Relaxed structures: YAs on BeTe(001)

The contact is strained to fit the semiconductor's face, in one or more orientations, and the learned potential PET-MAD chose the terminations. DFT then relaxed each cell, with the semiconductor's middle held.

A periodic cell with two interfaces (As23Be48Te55Y29), relaxed in r2SCAN:
155
Lattice="8.0047 0 0 0 12.0071 0 -4.0115 -0.375 39.1882" pbc="T T T"
Te 0 2.001 0
Te 4.002 2.001 0
Te 0 6.003 0
Te 4.002 6.003 0
Te 0 10.006 0
Te 4.002 10.006 0
Be 2.001 2.001 1.415
Be 6.004 2.001 1.415
Be 2.001 6.003 1.415
Be 6.004 6.003 1.415
Be 2.001 10.006 1.415
Be 6.004 10.006 1.415
Te 2.001 0 2.83
Te 6.003 0 2.83
Te 2.001 4.002 2.83
Te 6.003 4.002 2.83
Te 2.001 8.005 2.83
Te 6.003 8.005 2.83
Be 0 0 4.245
Be 4.002 0 4.245
Be 0 4.002 4.245
Be 4.002 4.002 4.245
Be 0 8.005 4.245
Be 4.002 8.005 4.245
Te -0.001 1.994 5.62
Te 4.002 1.994 5.62
Te -0.001 5.988 5.672
Te 4.002 5.988 5.672
Te -0.002 10.03 5.687
Te 4.002 10.03 5.687
Be 2 1.988 7.011
Be 6.003 1.988 7.011
Be 2 5.963 7.098
Be 6.002 5.964 7.1
Be 2 10.055 7.121
Be 6.002 10.056 7.126
Te 2 0.119 8.541
Te 6.002 0.125 8.546
Te 2 3.888 8.476
Te 6.002 3.885 8.476
Te 1.999 8.003 8.457
Te 6.002 8.003 8.461
Be -0.004 3.884 9.895
Be 4.003 3.884 9.895
Be 0.001 8.001 9.851
Be 3.997 8.001 9.851
Be 0.002 0.175 9.985
Be 3.997 0.174 9.984
Te -0.018 5.9 11.109
Te 4.013 5.9 11.109
Te -0.011 10.093 11.142
Te 4.005 10.093 11.142
Te 0.002 2.112 11.917
Te 3.994 2.113 11.92
Y 1.997 4.598 12.996
Y 5.999 4.871 13.157
Y 1.997 10.557 13.331
Te 1.998 7.69 13.404
Y 5.999 10.28 13.374
As 6 7.637 13.567
As 0.021 4.629 15.23
As 3.973 4.629 15.23
As -0.003 10.836 15.334
As 3.997 10.837 15.334
Y -0.008 1.744 15.396
Y 4.002 1.748 15.395
Y -0.047 7.658 15.513
Y 4.042 7.66 15.514
As 1.996 1.725 17.356
As 6 1.726 17.353
Y 1.996 4.713 17.378
Y 5.998 4.709 17.376
Y 1.997 10.733 17.442
Y 5.999 10.731 17.445
As 1.998 7.726 17.487
As 6.001 7.727 17.533
As -0.007 4.702 19.441
As 3.996 4.702 19.44
Y -0.007 1.732 19.514
Y 4.002 1.724 19.51
Y 0.008 7.728 19.513
Y 3.991 7.729 19.513
As -0.007 10.756 19.497
As 3.997 10.757 19.498
Y -2.011 4.704 21.491
Y 1.997 4.714 21.494
As -2.005 7.734 21.525
Y 1.992 10.741 21.549
As -2.011 1.725 21.618
As 2 1.724 21.588
As 2.005 7.733 21.557
Y -2.003 10.753 21.554
Y -0.021 7.706 23.494
Y 4.041 7.721 23.511
Y 0.033 1.74 23.621
Y 3.961 1.739 23.643
As -0.019 4.695 23.572
As 3.996 4.718 23.589
As 3.981 10.753 23.647
As 0 10.775 23.682
Y 1.963 4.632 25.518
Y -2.002 4.9 25.539
As -2.026 7.695 25.627
Y -2.061 10.523 25.604
Y 2.031 10.834 25.65
Te 2.032 7.674 25.858
As 1.942 1.742 26.065
Te -1.993 1.697 26.266
Be -0.163 8.249 26.477
Be 3.825 2.583 26.841
Te 3.976 4.804 27.918
Te 0.001 4.833 27.968
Te -0.019 10.121 27.995
Te 3.994 10.256 27.967
Y 0.115 1.748 28.877
Be -1.979 5.418 29.34
Be 1.972 5.439 29.341
Be -2.083 9.781 29.375
Be 2.064 9.759 29.36
Te -2.021 7.592 30.517
Te 2.005 7.595 30.529
Te -1.932 -0.252 30.713
Te 1.933 -0.266 30.715
Te -1.951 3.503 30.758
Te 1.962 3.526 30.779
Be -0.012 7.611 32.018
Be 4 7.606 32.025
Be 4.008 -0.3 32.078
Be 4.015 3.547 32.141
Be -0.007 3.639 32.212
Be -0.008 11.611 32.185
Te 3.997 5.618 33.481
Te -0.008 5.664 33.526
Te -0.008 9.583 33.51
Te 3.996 9.631 33.451
Te -0.006 1.617 33.582
Te 3.995 1.611 33.567
Be -2.01 1.626 34.943
Be 1.992 1.626 34.943
Be -2.01 5.628 34.943
Be 1.992 5.628 34.943
Be -2.01 9.631 34.943
Be 1.992 9.631 34.943
Te -2.01 3.627 36.358
Te 1.992 3.627 36.358
Te -2.01 7.63 36.358
Te 1.992 7.63 36.358
Te -2.01 11.632 36.358
Te 1.992 11.632 36.358
Be -0.009 3.627 37.773
Be 3.993 3.627 37.773
Be -0.009 7.63 37.773
Be 3.993 7.63 37.773
Be -0.009 11.632 37.773
Be 3.993 11.632 37.773

A periodic cell with two interfaces (As22Be40Te47Y26), relaxed in r2SCAN:
135
Lattice="4.0024 8.0047 0 -8.0047 4.0024 0 2.5402 -2.3283 41.0003" pbc="T T T"
Te -4.002 2.001 0
Te 0 2.001 0
Te -4.002 6.003 0
Te 0 6.003 0
Te -4.002 10.006 0
Be -2.001 2.001 1.415
Be -6.003 6.003 1.415
Be -2.001 6.003 1.415
Be 2.001 6.003 1.415
Be -2.001 10.006 1.415
Te -6.003 4.002 2.83
Te -2.001 4.002 2.83
Te 2.001 4.002 2.83
Te -2.001 8.005 2.83
Te 2.001 8.005 2.83
Be 0 0 4.245
Be -4.002 4.002 4.245
Be 0 4.002 4.245
Be -4.002 8.005 4.245
Be 0 8.005 4.245
Te -4.024 2.004 5.661
Te 0.018 1.996 5.659
Te -3.998 5.992 5.664
Te -0.002 6.004 5.656
Te -4.008 10.016 5.664
Be -2.003 2 7.031
Be -5.985 5.96 7.104
Be -1.989 6 7.072
Be 1.986 6.008 7.069
Be -2.025 10.039 7.11
Te -1.986 3.986 8.479
Te 2.071 4.006 8.487
Te -2.082 7.993 8.502
Te 1.986 8.02 8.477
Te -6.006 3.998 8.581
Be 0.066 3.508 9.605
Be -0.066 8.504 9.602
Be -0.085 0.009 10.033
Be -3.919 3.98 10.025
Be -4.022 8.011 10.098
Te -4.03 1.965 11.401
Te 0.026 2.039 11.406
Te -3.813 5.951 11.403
Te 3.764 6.048 11.399
Y -5.95 4.175 13.249
Te -0.031 6.015 13.966
Y -0.411 3.071 14.421
Y 2.855 5.59 14.388
Y -2.971 6.339 14.41
Y 0.642 8.915 14.377
As -0.631 0.317 14.535
As 2.339 2.802 14.532
As -3.244 3.64 14.518
Te -2.263 9.29 14.509
Y -0.746 0.367 17.429
Y 2.409 2.763 17.407
As -0.392 3.194 17.383
Y -3.205 3.593 17.409
As 2.821 5.576 17.395
Y 0.022 5.992 17.423
As -2.774 6.4 17.392
As 0.445 8.779 17.379
As -5.978 3.975 17.521
Y -2.364 9.203 17.543
Y -0.381 3.183 20.326
As 0.024 5.99 20.337
As -0.78 0.386 20.406
As 2.425 2.787 20.353
As -3.175 3.58 20.37
Y -5.983 3.981 20.391
Y 2.822 5.59 20.376
Y -2.773 6.382 20.371
Y 0.432 8.788 20.378
As -2.373 9.181 20.423
Y 2.448 2.793 23.229
As 2.02 -0.031 23.319
As -0.365 3.19 23.261
Y -3.183 3.609 23.294
As 2.818 5.579 23.326
Y 0.034 6.005 23.327
As -2.778 6.38 23.321
Y -0.775 0.356 23.352
As 0.423 8.794 23.365
Y -2.421 9.144 23.369
Y -0.495 3.307 26.058
Y 2.054 -0.202 26.177
As -3.199 3.64 26.222
As 0.157 6.031 26.284
Y 0.422 8.832 26.266
As -2.444 9.101 26.313
As -0.691 0.505 26.406
Te 2.453 2.768 26.403
Y -2.506 6.354 27.02
Y 2.841 5.748 27.145
Y 0.56 1.627 29.01
Te -5.479 3.457 29.548
Te -1.405 3.863 29.514
Te -1.473 7.685 29.679
Te 2.573 3.813 29.797
Te 2.495 7.567 29.757
Be -3.442 3.667 30.949
Be 0.549 -0.499 31.105
Be 4.6 3.673 31.127
Be 0.52 3.866 31.102
Be 0.479 7.656 31.115
Te 0.538 1.679 32.433
Te -3.463 1.698 32.46
Te -3.453 5.633 32.468
Te 4.567 5.636 32.593
Te 0.513 5.72 32.603
Be -1.476 1.675 33.876
Be 2.557 1.668 33.874
Be -1.498 5.667 33.949
Be -1.425 9.691 33.941
Be 2.543 5.678 33.962
Te 2.542 -0.312 35.337
Te -1.463 3.658 35.338
Te 2.539 3.656 35.334
Te 2.544 7.696 35.338
Te -1.463 7.68 35.351
Be 0.539 -0.327 36.755
Be -3.463 3.675 36.755
Be 0.539 3.675 36.755
Be 4.541 3.675 36.755
Be 0.539 7.678 36.755
Te -3.463 1.674 38.17
Te 0.539 1.674 38.17
Te -3.463 5.676 38.17
Te 0.539 5.676 38.17
Te 4.541 5.676 38.17
Be -1.462 1.674 39.585
Be 2.54 1.674 39.585
Be -1.462 5.676 39.585
Be 2.54 5.676 39.585
Be -1.462 9.679 39.585

A periodic cell with two interfaces (As20Be26Te28Y22), relaxed in r2SCAN:
96
Lattice="8.0047 0 0 0 8.0047 0 0.0364 -3.9609 35.2755" pbc="T T T"
Te 0 2.001 0
Te 4.002 2.001 0
Te 0 6.003 0
Te 4.002 6.003 0
Be 2.001 2.001 1.415
Be 6.003 2.001 1.415
Be 2.001 6.003 1.415
Be 6.003 6.003 1.415
Te 2.001 0 2.83
Te 6.004 0 2.83
Te 2.001 4.002 2.83
Te 6.004 4.002 2.83
Be 4.002 0 4.245
Be 8.005 0 4.245
Be 4.002 4.002 4.245
Be 8.005 4.002 4.245
Te 8.005 6 5.599
Te 4.003 2.009 5.664
Te 8.005 2.005 5.651
Te 4.003 5.997 5.702
Be 2.01 1.961 7.088
Be 5.995 1.961 7.088
Be 1.854 6.041 7.093
Be 6.15 6.041 7.094
Te 1.851 0.029 8.512
Te 6.153 0.03 8.514
Te 1.938 3.975 8.528
Te 6.064 3.974 8.527
Y 4.002 6.109 9.098
Be 8.001 4.107 9.983
As 8.002 2.143 11.52
As 8.002 5.955 11.526
As 4.001 2.03 11.72
Y 1.969 0.09 11.764
Y 6.031 0.089 11.771
As 4.001 6.088 11.815
Y 2.064 4.022 11.958
Y 5.938 4.023 11.967
As 1.976 0.04 14.641
As 6.022 0.039 14.654
Y 4.001 2.025 14.722
Y 7.999 2.055 14.704
As 2.007 4.047 14.745
Y 8.001 6.033 14.708
As 5.991 4.048 14.76
Y 3.999 6.065 14.778
As 8 -1.959 17.637
Y 1.992 0.043 17.606
Y 6.003 0.037 17.636
As 4.003 2.037 17.637
As 7.995 2.043 17.608
Y 1.998 4.042 17.636
As 3.998 -1.954 17.666
Y 5.997 4.048 17.667
As 1.992 0.05 20.516
Y 7.979 2.041 20.497
As 1.993 4.033 20.531
Y 3.984 -1.959 20.571
Y 8.011 -1.96 20.566
As 6.001 0.018 20.621
Y 4.015 2.04 20.553
As 6 4.065 20.635
Y 2.017 0.105 23.309
Y 2.018 3.979 23.319
Y 5.951 0.011 23.505
As 7.956 2.042 23.461
Y 5.95 4.074 23.513
As 4.009 2.041 23.558
As 0.085 -1.959 23.75
As 3.896 -1.959 23.757
Be 1.93 -1.957 25.295
Y 7.935 2.042 26.178
Te 6.01 -0.108 26.764
Te 2.064 -0.02 26.751
Te 2.064 4.106 26.75
Te 6.011 4.194 26.766
Be 8.002 -0.105 28.184
Be 4.079 0.051 28.189
Be 4.078 4.036 28.189
Be 8.003 4.19 28.186
Te 4.036 -1.959 29.625
Te 0.043 2.043 29.576
Te 4.031 2.043 29.612
Te 0.04 -1.96 29.678
Be 2.038 -1.96 31.03
Be 6.04 -1.96 31.03
Be 2.038 2.043 31.03
Be 6.04 2.043 31.03
Te 2.038 0.041 32.445
Te 6.04 0.041 32.445
Te 2.038 4.044 32.445
Te 6.04 4.044 32.445
Be 0.036 0.041 33.861
Be 4.039 0.041 33.861
Be 0.036 4.044 33.861
Be 4.039 4.044 33.861
